Relaxed structures from a DFT study of F on C's site next to a vacancy of Si in SiC (P63mc)

They can include metastable forms and reference structures, such as a clean host or a free molecule. Learned potentials proposed many of the starting structures, and made any amorphous part.

A periodic cell (C79FSi79, net moment 1 μB), relaxed in HSE06:
159
Lattice="-6.1558 10.6622 0 7.6948 -2.6655 -10.0772 -12.3116 -5.3311 0" pbc="T T T"
Si -4.629 -2.66 -10.069
Si -1.525 -2.673 -10.06
Si -3.137 0.025 -10.076
Si 0.006 -0.008 -10.062
Si -1.558 2.677 -10.076
C -6.161 -5.318 -8.203
C -3.07 -5.323 -8.197
C -7.703 -2.664 -8.194
C -4.611 -2.66 -8.191
C -1.533 -2.666 -8.18
C 1.538 -2.665 -8.192
C 4.609 -2.66 -8.198
C -9.236 -0.007 -8.193
C -6.174 -0.01 -8.172
C -3.055 -0.012 -8.172
C 0.004 -0.001 -8.182
C 3.077 0.001 -8.193
C -10.772 2.67 -8.173
C -7.685 2.668 -8.196
C -4.615 2.675 -8.182
C -1.54 2.663 -8.187
C 1.537 2.665 -8.189
C -6.152 5.331 -8.191
C -3.078 5.33 -8.193
C -0.003 5.325 -8.194
Si -4.619 -6.179 -7.602
Si 0.004 -3.559 -7.556
Si -6.158 -3.536 -7.562
Si -3.077 -3.546 -7.555
Si -7.691 -0.891 -7.552
Si -4.617 -0.877 -7.559
Si 1.543 -0.89 -7.554
Si 4.615 -0.879 -7.56
Si -9.202 1.763 -7.606
Si -6.142 1.77 -7.567
Si -3.086 1.772 -7.563
Si -0.002 1.777 -7.557
Si 3.079 1.778 -7.557
Si -7.685 4.443 -7.568
Si -4.615 4.435 -7.559
Si -1.547 4.439 -7.56
Si 1.539 4.439 -7.565
Si -3.085 7.104 -7.565
Si -0.029 7.097 -7.604
Si -1.536 -0.889 -7.544
C -7.694 -6.208 -5.678
C -9.234 -3.552 -5.664
C -3.079 -3.557 -5.659
C -6.156 -3.542 -5.693
C -10.775 -0.887 -5.665
C -7.704 -0.886 -5.654
C -4.614 -0.887 -5.66
C -1.533 -0.892 -5.651
C 1.54 -0.887 -5.663
C -12.326 1.776 -5.675
C -9.222 1.773 -5.673
C -6.159 1.779 -5.66
C -3.075 1.78 -5.661
C 0 1.778 -5.661
C -7.691 4.445 -5.668
C -4.612 4.448 -5.658
C -10.774 4.471 -5.684
C -1.534 4.45 -5.66
C -6.154 7.109 -5.661
C -3.078 7.111 -5.677
Si -10.779 2.684 -5.479
Si -9.231 -5.33 -5.034
Si -6.177 -5.313 -4.987
Si -7.689 -2.67 -5.033
Si -4.627 -2.667 -5.032
Si -1.538 -2.667 -5.036
Si -9.238 -0.016 -5.042
Si -6.155 -0.002 -5.041
Si -3.076 0.001 -5.038
Si 0.003 -0.002 -5.035
Si -13.86 2.7 -5.038
Si -7.679 2.68 -5.047
Si -4.614 2.669 -5.044
Si -1.539 2.667 -5.041
Si 1.541 2.659 -5.04
Si -9.224 5.333 -5.047
Si -6.147 5.336 -5.04
Si -3.076 5.341 -5.034
Si 0.006 5.326 -5.046
Si -4.614 8 -5.035
C -9.235 -5.324 -3.152
C -12.293 0.041 -3.154
C -14.005 2.583 -3.215
C -7.699 2.661 -3.15
C -4.617 2.662 -3.152
C -1.534 2.679 -3.15
C -9.256 5.301 -3.16
C -12.314 5.413 -3.206
C -10.773 -2.659 -3.149
C -7.703 -2.657 -3.148
C -4.603 -2.661 -3.146
C -9.233 0.012 -3.149
C -6.155 -0.001 -3.15
C -3.071 0.008 -3.148
C 0 0.003 -3.146
C -6.157 5.331 -3.149
C -3.075 5.325 -3.146
C -7.704 7.99 -3.148
C -4.629 8.003 -3.147
F -10.514 2.508 -3.021
Si -7.646 -4.481 -2.539
Si -10.764 -4.445 -2.52
Si -12.307 -1.778 -2.515
Si -9.221 -1.795 -2.516
Si -6.153 -1.791 -2.524
Si -3.086 -1.776 -2.521
Si -13.85 0.908 -2.494
Si -7.679 0.879 -2.506
Si -4.614 0.885 -2.521
Si -1.534 0.893 -2.52
Si -15.383 3.572 -2.508
Si -6.136 3.559 -2.515
Si -3.08 3.557 -2.519
Si -10.839 6.184 -2.533
Si -7.697 6.22 -2.516
Si -4.612 6.228 -2.52
Si -6.161 8.884 -2.519
Si -10.755 0.748 -2.436
Si -9.103 3.622 -2.44
C -10.77 -4.441 -0.622
C -12.309 -1.772 -0.626
C -9.226 -1.777 -0.623
C -6.154 -1.78 -0.627
C -13.853 0.884 -0.615
C -10.763 0.885 -0.614
C -7.691 0.886 -0.619
C -4.618 0.888 -0.627
C -1.538 0.891 -0.624
C -9.234 3.546 -0.616
C -15.388 3.553 -0.62
C -6.157 3.552 -0.623
C -3.082 3.555 -0.627
C -13.843 6.213 -0.633
C -10.778 6.211 -0.631
C -7.699 6.215 -0.625
C -4.62 6.219 -0.627
C -9.236 8.885 -0.625
C -6.158 8.885 -0.621
C -12.311 3.526 -0.522
Si -10.766 -2.663 -0.01
Si -7.684 -2.686 -0.009
Si -15.39 0.005 -0.002
Si -6.15 -0.01 -0.001
Si -3.081 -0.002 -0.012
Si 0.004 0.002 -0.013
Si -16.918 2.666 -0.011
Si -13.806 2.687 -0.014
Si -4.616 2.664 -0.001
Si -1.543 2.671 -0.011
Si -15.37 5.329 -0.019
Si -12.313 5.264 -0.036
Si -6.156 5.332 -0.001
Si -10.777 7.979 -0.01
Si -7.699 7.995 -0.012

A periodic cell (C79FSi79, charge -1), relaxed in HSE06:
159
Lattice="-6.1558 10.6622 0 7.6948 -2.6655 -10.0772 -12.3116 -5.3311 0" pbc="T T T"
Si -1.547 -2.67 -10.074
Si 4.615 -2.645 -10.075
Si 0.001 -0.004 -10.076
Si 1.559 2.66 -10.073
Si 0.013 5.338 -10.062
Si -1.405 2.587 -9.997
Si -3.08 5.484 -9.999
C -6.156 -5.331 -8.195
C -3.073 -5.331 -8.191
C -7.699 -2.666 -8.191
C -4.614 -2.661 -8.191
C -1.533 -2.662 -8.183
C 1.537 -2.669 -8.191
C 4.615 -2.666 -8.189
C -9.233 0 -8.194
C -6.153 0.005 -8.196
C -3.076 0.003 -8.187
C -0.003 0.002 -8.189
C 3.074 -0.001 -8.19
C -10.774 2.662 -8.19
C -7.689 2.665 -8.196
C -1.542 2.672 -8.178
C 1.539 2.666 -8.187
C -6.153 5.331 -8.188
C -3.074 5.324 -8.18
C 0.003 5.332 -8.183
C -4.601 2.674 -8.039
Si -4.611 -6.221 -7.575
Si -3.075 -3.552 -7.576
Si -0.005 -3.57 -7.561
Si -6.154 -3.547 -7.575
Si -7.679 -0.875 -7.571
Si -4.62 -0.871 -7.575
Si -1.554 -0.885 -7.561
Si 1.535 -0.891 -7.559
Si 4.617 -0.885 -7.564
Si -9.214 1.783 -7.57
Si -6.108 1.804 -7.589
Si -3.133 1.79 -7.564
Si 3.083 1.778 -7.556
Si -7.681 4.431 -7.575
Si -4.634 4.388 -7.565
Si 1.551 4.447 -7.553
Si 0.006 7.113 -7.553
Si 0.009 1.772 -7.542
Si -1.532 4.447 -7.541
Si -3.082 7.117 -7.546
C -7.7 -6.222 -5.673
C -9.232 -3.555 -5.665
C -6.156 -3.553 -5.678
C -3.076 -3.553 -5.671
C -10.773 -0.889 -5.661
C -7.697 -0.888 -5.673
C -4.616 -0.878 -5.663
C -1.537 -0.89 -5.66
C 1.536 -0.891 -5.669
C -12.313 1.778 -5.664
C -9.234 1.775 -5.673
C -6.174 1.767 -5.653
C 0.006 1.778 -5.656
C -10.773 4.442 -5.678
C -7.686 4.438 -5.663
C -1.54 4.442 -5.656
C -6.158 7.11 -5.661
C -3.079 7.11 -5.665
C -3.049 1.764 -5.643
C -4.615 4.473 -5.644
Si -6.167 -5.337 -5.071
Si -4.619 -2.651 -5.09
Si -4.616 2.666 -5.086
Si -9.222 5.322 -5.089
Si -10.766 -2.664 -5.029
Si -7.696 -2.657 -5.045
Si -1.534 -2.663 -5.047
Si -12.311 0.002 -5.029
Si -9.231 0.002 -5.04
Si -6.166 0.009 -5.044
Si -3.07 0.006 -5.037
Si 0.001 -0.002 -5.036
Si 3.074 -0.002 -5.036
Si -10.766 2.66 -5.044
Si -7.692 2.653 -5.043
Si -1.54 2.659 -5.028
Si -6.147 5.334 -5.037
Si -3.086 5.334 -5.028
Si -4.619 7.997 -5.038
Si -1.541 7.996 -5.034
C -9.236 -5.34 -3.17
C -7.688 -2.659 -3.171
C -4.616 -2.664 -3.151
C -9.234 0 -3.151
C -13.858 2.669 -3.168
C -10.764 2.668 -3.171
C -4.616 2.665 -3.163
C -12.331 5.321 -3.16
C -9.232 5.332 -3.151
C -4.619 7.995 -3.151
C -10.766 -2.666 -3.144
C -12.31 0.006 -3.144
C -6.155 -0.006 -3.146
C -3.08 -0.007 -3.142
C 0.001 0.001 -3.149
C -7.699 2.67 -3.145
C -1.533 2.669 -3.141
C -6.164 5.332 -3.142
C -3.074 5.334 -3.142
C -7.696 7.996 -3.146
Si -10.801 6.203 -2.868
Si -10.758 -4.447 -2.504
Si -7.723 -4.427 -2.464
Si -12.304 -1.772 -2.51
Si -9.223 -1.78 -2.503
Si -6.176 -1.781 -2.528
Si -3.068 -1.774 -2.522
Si -13.848 0.903 -2.5
Si -10.77 0.899 -2.503
Si -7.7 0.886 -2.523
Si -4.621 0.894 -2.526
Si -1.536 0.89 -2.519
Si -12.312 3.522 -2.463
Si -9.247 3.539 -2.527
Si -6.153 3.549 -2.526
Si -15.381 3.559 -2.516
Si -3.081 3.554 -2.522
Si -7.687 6.226 -2.522
Si -4.614 6.221 -2.519
Si -6.148 8.889 -2.518
C -12.309 3.398 -0.697
C -13.986 6.3 -0.698
C -10.8 -4.455 -0.617
C -12.308 -1.775 -0.62
C -9.227 -1.752 -0.614
C -6.148 -1.805 -0.631
C -13.873 0.872 -0.615
C -10.747 0.882 -0.614
C -7.697 0.889 -0.626
C -4.625 0.884 -0.625
C -1.549 0.886 -0.625
C -3.087 3.544 -0.625
C -15.393 3.552 -0.631
C -9.253 3.575 -0.63
C -6.158 3.553 -0.625
C -7.703 6.222 -0.621
C -4.622 6.22 -0.625
C -9.235 8.878 -0.621
C -6.162 8.881 -0.625
F -10.517 6.368 -0.524
Si -10.759 -2.672 -0.011
Si -7.714 -2.734 -0.012
Si -12.311 0.016 -0.011
Si -6.162 0.002 0
Si -0.002 0.003 -0.002
Si -16.912 2.674 -0.006
Si -13.808 2.699 -0.025
Si -10.841 2.683 -0.011
Si -4.618 2.663 -0.002
Si -1.536 2.671 -0.008
Si -3.077 5.325 -0.004
Si -15.34 5.351 -0.026

A periodic cell (C79FSi79, charge -1, net moment 2 μB), relaxed in HSE06:
159
Lattice="-6.1558 10.6622 0 7.6948 -2.6655 -10.0772 -12.3116 -5.3311 0" pbc="T T T"
Si -0.015 -5.333 -10.072
Si -1.536 -2.663 -10.072
Si 1.549 -2.67 -10.076
Si -9.238 0.016 -10.061
Si -6.165 0.011 -10.075
Si -3.08 0.005 -10.076
Si -7.735 2.673 -10.072
Si -4.634 2.671 -10.073
Si -1.54 2.671 -10.075
Si 1.543 2.663 -10.075
Si 0.001 5.341 -10.06
F -10.778 3.314 -8.782
C -6.262 -5.201 -8.301
C -2.977 -5.198 -8.281
C -7.694 -2.657 -8.191
C -1.525 -2.65 -8.185
C 1.576 -2.68 -8.188
C 4.768 -2.693 -8.186
C -4.619 -2.63 -8.194
C -9.246 -0.04 -8.181
C -6.18 0.014 -8.187
C -3.084 0.007 -8.187
C 0.012 -0.01 -8.189
C 3.116 -0.027 -8.193
C 1.546 2.627 -8.189
C -7.852 2.652 -8.177
C -4.664 2.67 -8.184
C -1.553 2.655 -8.186
C -6.186 5.322 -8.183
C -3.075 5.329 -8.187
C 0.005 5.281 -8.18
Si 0.006 -3.56 -7.556
Si -6.129 -3.542 -7.556
Si -7.705 -0.891 -7.551
Si -4.631 -0.868 -7.561
Si -1.537 -0.882 -7.56
Si 1.562 -0.901 -7.564
Si 4.709 -0.916 -7.555
Si -6.238 1.788 -7.556
Si -3.105 1.779 -7.563
Si -0.004 1.763 -7.565
Si 3.1 1.753 -7.564
Si -4.635 4.447 -7.556
Si -1.54 4.432 -7.558
Si 1.54 4.395 -7.561
Si -3.006 7.107 -7.56
Si -3.1 -3.528 -7.547
Si -9.429 1.696 -7.453
Si -7.779 4.427 -7.538
Si 0.19 7.019 -7.457
C -7.669 -6.231 -5.67
C -9.225 -3.565 -5.672
C -6.147 -3.565 -5.666
C -3.08 -3.556 -5.658
C -10.772 -0.897 -5.667
C -7.699 -0.9 -5.656
C -4.628 -0.888 -5.669
C -1.541 -0.89 -5.668
C 1.548 -0.892 -5.672
C -6.175 1.779 -5.663
C -3.089 1.777 -5.672
C -0.001 1.773 -5.674
C -7.708 4.44 -5.654
C -4.621 4.446 -5.662
C -1.539 4.443 -5.668
C -6.154 7.108 -5.661
C -3.064 7.112 -5.666
C -12.305 1.756 -5.597
C -9.238 1.753 -5.593
C -10.761 4.409 -5.558
Si -6.092 -5.37 -5.057
Si -9.205 -5.346 -5.062
Si -3.09 -0.004 -5.059
Si 0.003 -0.005 -5.06
Si -1.545 2.669 -5.064
Si 1.546 2.661 -5.061
Si -7.682 -2.683 -5.044
Si -4.619 -2.674 -5.042
Si -1.545 -2.672 -5.042
Si -12.308 -0.008 -5.024
Si -9.236 -0.012 -5.018
Si -6.165 -0.001 -5.04
Si -13.833 2.664 -5.032
Si -10.769 2.705 -5.005
Si -7.712 2.666 -5.026
Si -4.631 2.665 -5.05
Si -9.287 5.297 -5.048
Si -6.171 5.327 -5.041
Si -3.077 5.336 -5.048
Si -4.611 7.995 -5.047
C -9.221 -5.337 -3.177
C -10.768 -2.654 -3.181
C -7.693 -2.671 -3.152
C -3.091 -0.006 -3.178
C 0 0.009 -3.171
C -4.624 2.663 -3.16
C -1.546 2.681 -3.185
C -3.08 5.343 -3.16
C -4.619 8.003 -3.15
C -4.618 -2.665 -3.148
C -12.311 -0.002 -3.143
C -9.235 -0.005 -3.135
C -6.159 0 -3.147
C -10.773 2.65 -3.1
C -13.851 2.672 -3.141
C -7.697 2.67 -3.136
C -12.322 5.339 -3.133
C -9.219 5.345 -3.128
C -6.156 5.333 -3.148
C -7.69 8.002 -3.146
Si -10.746 -4.427 -2.587
Si -1.566 0.906 -2.589
Si -7.693 -4.448 -2.514
Si -12.312 -1.772 -2.544
Si -9.227 -1.776 -2.529
Si -6.157 -1.781 -2.519
Si -3.08 -1.779 -2.524
Si -13.849 0.895 -2.521
Si -10.772 0.889 -2.502
Si -7.697 0.891 -2.514
Si -4.617 0.886 -2.523
Si -15.388 3.559 -2.521
Si -12.306 3.562 -2.51
Si -9.24 3.563 -2.509
Si -6.159 3.555 -2.518
Si -3.088 3.566 -2.545
Si -10.774 6.213 -2.518
Si -7.696 6.221 -2.51
Si -4.62 6.225 -2.521
Si -6.157 8.894 -2.528
C -10.744 -4.403 -0.722
C -12.315 -1.759 -0.662
C -1.576 0.928 -0.727
C -3.093 3.576 -0.66
C -9.227 -1.764 -0.642
C -6.16 -1.782 -0.621
C -13.854 0.899 -0.625
C -10.77 0.888 -0.61
C -7.687 0.889 -0.618
C -4.601 0.88 -0.62
C -15.402 3.564 -0.623
C -12.319 3.56 -0.611
C -9.228 3.558 -0.611
C -6.148 3.551 -0.622
C -13.875 6.218 -0.609
C -10.779 6.221 -0.615
C -7.684 6.231 -0.612
C -4.624 6.237 -0.625
C -9.229 8.886 -0.626
C -6.159 8.94 -0.599
Si -0.004 0.117 -0.242
Si -10.788 -2.642 -0.038
Si -15.392 0.011 -0.002
Si -12.313 0.01 -0.002
Si -3.044 -0.001 -0.003
Si -7.69 2.666 0.001
Si -4.602 2.662 -0.004
Si -1.536 2.694 -0.048
Si -10.773 7.996 0.001

A periodic cell (C79FSi79, charge -2, net moment 1 μB), relaxed in HSE06:
159
Lattice="-6.1558 10.6622 0 7.6948 -2.6655 -10.0772 -12.3116 -5.3311 0" pbc="T T T"
Si 0.008 5.333 -10.066
Si -1.425 2.6 -9.976
Si -3.078 5.459 -9.979
C -6.156 -5.331 -8.203
C -3.072 -5.332 -8.199
C -7.698 -2.665 -8.197
C -4.613 -2.66 -8.198
C -1.532 -2.662 -8.188
C 1.538 -2.669 -8.192
C 4.615 -2.668 -8.195
C -9.232 0 -8.197
C -6.153 0.007 -8.203
C -3.074 0.004 -8.192
C -0.002 0.002 -8.19
C 3.072 -0.001 -8.198
C -10.774 2.661 -8.195
C -7.687 2.664 -8.204
C 1.541 2.664 -8.187
C -6.15 5.331 -8.193
C -3.073 5.344 -8.152
C 0.003 5.331 -8.183
C -1.522 2.661 -8.148
C -4.597 2.675 -8.019
Si -4.61 -6.22 -7.576
Si -3.074 -3.553 -7.577
Si -0.005 -3.571 -7.564
Si -6.152 -3.547 -7.577
Si -7.677 -0.875 -7.575
Si -4.619 -0.868 -7.579
Si -1.554 -0.885 -7.563
Si 1.534 -0.892 -7.562
Si 4.615 -0.887 -7.573
Si -9.213 1.784 -7.574
Si -6.106 1.805 -7.589
Si -3.126 1.789 -7.555
Si 3.085 1.778 -7.56
Si -7.678 4.43 -7.579
Si -4.631 4.393 -7.556
Si 1.55 4.446 -7.555
Si 0.006 7.113 -7.556
Si 0.014 1.768 -7.531
Si -1.532 4.446 -7.531
Si -3.082 7.121 -7.536
C -7.705 -6.225 -5.694
C -9.23 -3.556 -5.669
C -6.156 -3.553 -5.688
C -3.075 -3.553 -5.68
C -10.772 -0.889 -5.661
C -7.696 -0.889 -5.677
C -4.616 -0.876 -5.68
C -1.537 -0.891 -5.662
C 1.534 -0.891 -5.672
C -12.313 1.778 -5.666
C -9.235 1.775 -5.676
C -6.176 1.765 -5.653
C -10.773 4.441 -5.687
C -7.684 4.436 -5.68
C -6.158 7.11 -5.664
C -3.08 7.114 -5.657
C -3.046 1.762 -5.636
C 0.012 1.774 -5.647
C -1.538 4.443 -5.647
C -4.615 4.475 -5.638
Si -6.168 -5.338 -5.069
Si -4.618 -2.654 -5.08
Si -4.617 2.665 -5.089
Si -9.225 5.324 -5.079
Si -10.761 -2.666 -5.028
Si -7.688 -2.661 -5.047
Si -1.54 -2.667 -5.048
Si -12.309 0.005 -5.028
Si -9.228 0.003 -5.042
Si -6.161 0.006 -5.047
Si -3.075 0.002 -5.039
Si 0 -0.006 -5.034
Si 3.077 -0.005 -5.043
Si -13.853 2.671 -5.036
Si -10.766 2.668 -5.046
Si -7.692 2.657 -5.047
Si -1.536 2.657 -5.025
Si -6.153 5.332 -5.04
Si -3.086 5.337 -5.025
Si -4.622 7.996 -5.037
C -9.24 -5.342 -3.176
C -7.683 -2.662 -3.173
C -4.617 -2.645 -3.197
C -9.233 0 -3.154
C -13.86 2.667 -3.172
C -10.763 2.674 -3.172
C -4.617 2.664 -3.164
C -12.357 5.305 -3.211
C -9.217 5.321 -3.195
C -4.624 7.994 -3.152
C -10.763 -2.667 -3.144
C -12.307 0.008 -3.144
C -6.156 -0.006 -3.148
C -3.081 -0.008 -3.143
C -0.001 -0.003 -3.149
C -7.699 2.668 -3.147
C -1.531 2.669 -3.139
C -6.165 5.332 -3.144
C -3.074 5.334 -3.141
C -7.702 7.992 -3.147
Si -10.812 6.198 -2.767
Si -10.757 -4.45 -2.508
Si -7.707 -4.443 -2.478
Si -12.301 -1.771 -2.512
Si -9.215 -1.783 -2.507
Si -6.156 -1.79 -2.535
Si -3.089 -1.784 -2.53
Si -13.847 0.905 -2.504
Si -10.768 0.907 -2.507
Si -7.698 0.887 -2.527
Si -4.622 0.89 -2.53
Si -1.539 0.886 -2.521
Si -12.316 3.545 -2.475
Si -6.156 3.549 -2.53
Si -15.383 3.558 -2.523
Si -9.244 3.56 -2.534
Si -3.082 3.553 -2.524
Si -7.706 6.212 -2.529
Si -4.619 6.219 -2.522
Si -6.158 8.883 -2.52
C -12.309 3.402 -0.704
C -13.983 6.297 -0.707
C -10.8 -4.456 -0.621
C -12.307 -1.775 -0.624
C -9.224 -1.752 -0.617
C -6.141 -1.811 -0.629
C -13.874 0.872 -0.618
C -10.746 0.884 -0.617
C -7.695 0.889 -0.628
C -4.625 0.883 -0.629
C -1.552 0.882 -0.627
C -3.088 3.543 -0.629
C -15.395 3.551 -0.637
C -9.253 3.583 -0.628
C -6.16 3.553 -0.628
C -7.712 6.219 -0.62
C -4.626 6.218 -0.627
C -9.242 8.867 -0.622
C -6.165 8.878 -0.626
F -10.523 6.359 -0.186
Si -10.757 -2.673 -0.015
Si -7.707 -2.738 -0.019
Si -12.309 0.017 -0.014
Si -9.24 -0.004 -0.002
Si -6.161 -0.006 -0.004
Si -3.083 0.009 -0.004
Si -0.003 0.001 -0.006
Si -16.914 2.673 -0.009
Si -13.806 2.702 -0.032
Si -10.839 2.691 -0.018
Si -7.699 2.665 -0.003
Si -4.621 2.661 -0.007
Si -1.536 2.668 -0.012
Si -6.145 5.326 0
Si -3.078 5.325 -0.008
Si -15.336 5.35 -0.033

A periodic cell (C79FSi79, charge -3), relaxed in HSE06:
159
Lattice="-6.1558 10.6622 0 7.6948 -2.6655 -10.0772 -12.3116 -5.3311 0" pbc="T T T"
Si -0.012 -5.326 -10.065
Si -7.699 -2.661 -10.07
Si -4.618 -2.677 -10.063
Si -1.532 -2.672 -10.063
Si 4.655 -2.66 -10.073
Si -9.238 0.022 -10.061
Si -6.166 0.005 -10.072
Si -3.082 -0.002 -10.075
Si 0.002 0.003 -10.075
Si 3.092 0.005 -10.072
Si -7.736 2.678 -10.066
Si -4.635 2.672 -10.074
Si 1.543 2.669 -10.075
Si 0.003 5.349 -10.063
Si -6.166 -5.302 -10.035
Si -3.07 -5.303 -10.029
F -10.768 3.232 -8.789
C -6.281 -5.249 -8.26
C -2.95 -5.242 -8.253
C -4.619 -2.66 -8.19
C 1.574 -2.675 -8.19
C 4.753 -2.686 -8.183
C -7.702 -2.64 -8.186
C -1.518 -2.636 -8.18
C -9.248 -0.017 -8.181
C -6.176 0.01 -8.186
C -3.09 0.002 -8.187
C -0.005 0.002 -8.188
C 3.065 -0.028 -8.189
C 1.541 2.641 -8.19
C -7.834 2.656 -8.176
C -4.654 2.668 -8.184
C -1.553 2.66 -8.187
C -6.134 5.316 -8.181
C -3.057 5.331 -8.189
C 0.01 5.296 -8.182
Si -6.15 -3.612 -7.586
Si -3.078 -3.605 -7.583
Si 0.006 -3.564 -7.567
Si -7.711 -0.89 -7.559
Si -4.633 -0.9 -7.568
Si -1.541 -0.887 -7.566
Si 1.543 -0.893 -7.57
Si 4.702 -0.872 -7.583
Si -6.236 1.789 -7.563
Si -3.105 1.774 -7.566
Si -0.004 1.77 -7.567
Si 3.098 1.754 -7.573
Si -1.53 4.44 -7.561
Si 1.543 4.411 -7.564
Si -7.773 4.47 -7.575
Si -4.615 4.452 -7.563
Si -3.003 7.117 -7.567
Si -9.428 1.724 -7.451
Si 0.189 7.045 -7.451
C -7.685 -6.23 -5.675
C -9.23 -3.562 -5.674
C -6.153 -3.569 -5.673
C -3.078 -3.562 -5.669
C -10.772 -0.892 -5.666
C -7.701 -0.897 -5.659
C -4.629 -0.893 -5.672
C -1.543 -0.888 -5.669
C 1.539 -0.89 -5.672
C -6.172 1.778 -5.666
C -3.087 1.777 -5.672
C -0.002 1.777 -5.674
C -7.697 4.44 -5.663
C -4.614 4.446 -5.664
C -1.537 4.444 -5.668
C -6.153 7.107 -5.666
C -3.068 7.113 -5.669
C -12.313 1.756 -5.587
C -9.235 1.758 -5.589
C -10.771 4.401 -5.525
Si -6.101 -5.375 -5.076
Si -7.677 -2.686 -5.053
Si -4.619 -2.688 -5.063
Si -1.552 -2.679 -5.055
Si -3.093 -0.008 -5.062
Si -0.001 -0.003 -5.058
Si 3.103 -0.014 -5.065
Si -4.63 2.666 -5.052
Si -1.544 2.671 -5.058
Si 1.546 2.666 -5.057
Si -9.286 5.291 -5.075
Si -4.615 7.996 -5.053
Si -12.309 -0.006 -5.016
Si -9.233 -0.006 -5.019
Si -6.165 -0.002 -5.046
Si -13.839 2.674 -5.036
Si -10.773 2.706 -4.999
Si -7.708 2.676 -5.035
Si -6.172 5.326 -5.049
Si -3.076 5.339 -5.048
C -9.225 -5.333 -3.178
C -7.692 -2.67 -3.159
C -4.616 -2.667 -3.157
C -10.768 -2.649 -3.18
C -6.159 0.001 -3.151
C -3.092 -0.004 -3.18
C -0.002 0.015 -3.169
C -4.625 2.665 -3.163
C -1.547 2.684 -3.182
C -6.153 5.337 -3.15
C -3.079 5.346 -3.162
C -7.69 8.002 -3.153
C -4.618 8.005 -3.155
C -12.311 -0.008 -3.135
C -9.234 -0.003 -3.139
C -10.774 2.643 -3.092
C -13.853 2.672 -3.14
C -7.695 2.672 -3.139
C -12.327 5.34 -3.134
C -9.218 5.343 -3.134
Si -10.743 -4.418 -2.576
Si -1.57 0.913 -2.577
Si -7.693 -4.445 -2.514
Si -12.312 -1.779 -2.51
Si -9.222 -1.773 -2.522
Si -6.156 -1.783 -2.523
Si -3.081 -1.779 -2.529
Si -13.848 0.894 -2.514
Si -10.772 0.884 -2.492
Si -7.698 0.893 -2.515
Si -4.618 0.889 -2.521
Si -15.388 3.563 -2.52
Si -12.307 3.564 -2.511
Si -9.242 3.564 -2.513
Si -6.159 3.558 -2.518
Si -3.09 3.568 -2.533
Si -10.775 6.211 -2.528
Si -7.698 6.222 -2.515
Si -4.619 6.228 -2.52
Si -6.158 8.896 -2.534
C -10.738 -4.399 -0.72
C -9.217 -1.763 -0.656
C -1.578 0.931 -0.722
C -3.096 3.577 -0.666
C -12.313 -1.773 -0.636
C -6.153 -1.779 -0.626
C -13.853 0.896 -0.622
C -10.77 0.882 -0.604
C -7.686 0.893 -0.62
C -4.602 0.885 -0.621
C -15.399 3.565 -0.624
C -12.32 3.559 -0.611
C -9.232 3.56 -0.613
C -6.154 3.557 -0.624
C -13.873 6.221 -0.609
C -10.779 6.222 -0.619
C -7.685 6.236 -0.614
C -4.625 6.242 -0.625
C -9.228 8.888 -0.631
C -6.158 8.939 -0.612
Si -0.001 0.122 -0.26
Si -6.144 -0.001 0.001
Si -9.236 5.338 0
Si -10.769 7.999 -0.001
